Relaxed structures: P63/mmc MnTe(10-10) on I4/mmm Tb2O2Te(101)

2 cells of MnTe(10-10) on 2 of Tb2O2Te(101), with [1-210] along [010]; the film is strained by −0.8% and −4.8% in the plane and +2.4% along its normal. The learned potential PET-MAD placed the film on the substrate, for up to three pairs of terminations. DFT then relaxed up to 6 Å on each side of the interface, with the rest of the substrate held and the rest of the film rigid, and the same atoms of each slab alone.

The interface (28 Mn, 24 O, 24 Tb and 40 Te atoms), relaxed in r2SCAN+rVV10:
116
Lattice="3.9171 0 0 0 13.0383 0 0 0 64" pbc="T T F"
Tb 0.001 1.574 7.633
O 1.959 2.525 7.637
Tb 1.96 8.093 7.633
O 0 9.045 7.637
Te 3.914 5.758 8.603
Te 1.956 12.277 8.603
O 0 2.284 9.603
O 1.959 8.803 9.603
Tb 1.958 3.325 9.793
Tb 0 9.845 9.793
Tb 0 0.651 11.139
Tb 1.959 7.171 11.139
O 1.959 1.739 11.411
O 0.001 8.258 11.411
Te 0 4.707 12.335
Te 1.959 11.226 12.335
O 0 1.153 13.269
O 1.959 7.673 13.269
Tb 1.959 2.199 13.598
Tb 0 8.718 13.598
Tb 1.959 6.038 14.808
Tb 0 12.558 14.808
O 1.959 0.565 15.137
O 0 7.084 15.137
Te 0 3.53 16.071
Te 1.959 10.05 16.071
O 1.959 6.496 17.005
O 0 13.015 17.005
Tb 1.959 1.022 17.335
Tb 0 7.542 17.335
Tb 1.959 4.862 18.544
Tb 0 11.381 18.544
O 0 5.907 18.873
O 1.959 12.427 18.873
Te 0 2.354 19.807
Te 1.959 8.873 19.807
O 1.959 5.319 20.741
O 0 11.838 20.741
Tb 0 6.365 21.071
Tb 1.959 12.884 21.071
Tb 1.959 3.685 22.28
Tb 0 10.204 22.28
O 0 4.731 22.609
O 1.959 11.25 22.609
Te 3.908 1.195 23.503
Te 1.968 7.714 23.503
O 1.948 4.151 24.472
O 0.007 10.671 24.472
Tb 3.907 5.24 24.77
Tb 1.966 11.76 24.769
Tb 1.939 2.573 26.146
Tb 0.013 9.092 26.146
O 3.897 3.622 26.306
O 1.972 10.141 26.305
Te 0.015 0.132 27.243
Te 1.933 6.65 27.243
O 1.931 3.354 28.25
Tb 3.893 4.337 28.325
O 0.02 9.874 28.25
Tb 1.975 10.857 28.324
Te 3.011 4.981 31.491
Te 2.829 11.501 31.493
Mn 1 3.493 32.894
Mn 0.99 6.455 32.891
Mn 0.921 10.012 32.894
Mn 0.931 12.974 32.892
Te 2.923 1.711 33.922
Te 2.916 8.23 33.921
Te 0.978 4.971 35.286
Te 0.938 11.489 35.287
Mn 2.907 0.101 36.481
Mn 2.927 3.321 36.484
Mn 2.926 6.62 36.481
Mn 2.906 9.84 36.484
Te 0.959 1.71 37.705
Te 0.959 8.229 37.705
Te 2.917 4.97 38.866
Te 2.917 11.489 38.866
Mn 0.96 0.081 40.108
Mn 0.957 3.34 40.109
Mn 0.96 6.6 40.108
Mn 0.957 9.859 40.109
Te 2.917 1.71 41.352
Te 2.917 8.229 41.352
Te 0.958 4.97 42.513
Te 0.958 11.489 42.513
Mn 2.918 0.081 43.756
Mn 2.916 3.34 43.757
Mn 2.918 6.6 43.756
Mn 2.916 9.859 43.757
Te 0.959 1.71 44.999
Te 0.959 8.229 44.999
Te 2.917 4.97 46.161
Te 2.917 11.489 46.161
Mn 0.96 0.081 47.403
Mn 0.957 3.34 47.404
Mn 0.96 6.6 47.403
Mn 0.957 9.859 47.404
Te 2.917 1.71 48.647
Te 2.917 8.229 48.647
Te 0.958 4.97 49.808
Te 0.958 11.489 49.808
Mn 2.917 0.068 51.102
Mn 2.915 3.359 51.107
Mn 2.917 6.587 51.102
Mn 2.915 9.878 51.107
Te 0.959 1.709 52.329
Te 0.959 8.229 52.329
Te 2.919 4.971 53.69
Te 2.919 11.491 53.69
Mn 0.964 0.237 54.821
Mn 0.962 3.186 54.816
Mn 0.964 6.756 54.821
Mn 0.962 9.705 54.816
Te 2.924 1.713 56.27
Te 2.924 8.232 56.27

The strained slab of P63/mmc MnTe(10-10) alone (28 Mn and 28 Te atoms), relaxed in r2SCAN+rVV10:
56
Lattice="3.9171 0 0 0 13.0383 0 0 0 38.4" pbc="T T F"
Te 2.921 4.967 6.87
Te 2.921 11.485 6.875
Mn 0.962 3.522 8.273
Mn 0.962 6.411 8.273
Mn 0.962 10.041 8.277
Mn 0.962 12.93 8.276
Te 2.92 1.708 9.32
Te 2.92 8.225 9.321
Te 0.96 4.967 10.706
Te 0.96 11.486 10.709
Mn 2.918 0.114 11.863
Mn 2.918 3.302 11.863
Mn 2.918 6.633 11.862
Mn 2.918 9.821 11.863
Te 0.96 1.707 13.147
Te 0.96 8.227 13.147
Te 2.918 4.967 14.308
Te 2.918 11.486 14.308
Mn 0.961 0.078 15.551
Mn 0.959 3.337 15.552
Mn 0.961 6.597 15.551
Mn 0.959 9.856 15.552
Te 2.919 1.707 16.794
Te 2.919 8.227 16.794
Te 0.96 4.967 17.956
Te 0.96 11.486 17.956
Mn 2.919 0.078 19.198
Mn 2.917 3.337 19.199
Mn 2.919 6.597 19.198
Mn 2.917 9.856 19.199
Te 0.96 1.707 20.442
Te 0.96 8.227 20.442
Te 2.918 4.967 21.603
Te 2.918 11.486 21.603
Mn 0.961 0.078 22.846
Mn 0.959 3.337 22.846
Mn 0.961 6.597 22.846
Mn 0.959 9.856 22.846
Te 2.919 1.707 24.089
Te 2.919 8.227 24.089
Te 0.96 4.967 25.25
Te 0.96 11.486 25.25
Mn 2.918 0.065 26.545
Mn 2.916 3.356 26.549
Mn 2.918 6.584 26.545
Mn 2.916 9.875 26.549
Te 0.96 1.707 27.771
Te 0.96 8.226 27.771
Te 2.921 4.968 29.132
Te 2.921 11.488 29.132
Mn 0.965 0.234 30.263
Mn 0.963 3.183 30.259
Mn 0.965 6.753 30.263
Mn 0.963 9.702 30.259
Te 2.926 1.71 31.712
Te 2.926 8.229 31.712
